Relaxed crystal structures

AlVO3 (R32), relaxed in PBE:
{"group": "R32", "cell": {"a": 4.962, "c": 13.316}, "sites": [["V", "6c", 0, 0, 0.0992], ["Al", "6c", 0, 0, 0.3985], ["O", "9d", 0.3242, 0, 0], ["O", "9e", 0.7058, 0, 0.5]]}

Al3VO6 (Pc), relaxed in PBE:
{"group": "Pc", "cell": {"a": 7.216, "b": 4.866, "c": 5.241, "beta": 95.84}, "sites": [["V", "2a", 0.35, 0.2495, 0.3], ["Al", "2a", 0.8495, 0.7484, 0.7968], ["Al", "2a", 0.1392, 0.2488, 0.7036], ["Al", "2a", 0.6519, 0.7496, 0.2061], ["O", "2a", 0.0879, 0.0889, 0.3556], ["O", "2a", 0.2376, 0.5575, 0.4924], ["O", "2a", 0.4059, 0.1125, 0.6622], ["O", "2a", 0.6078, 0.591, 0.8515], ["O", "2a", 0.7481, 0.0545, 0.0038], ["O", "2a", 0.903, 0.5961, 0.1547]]}
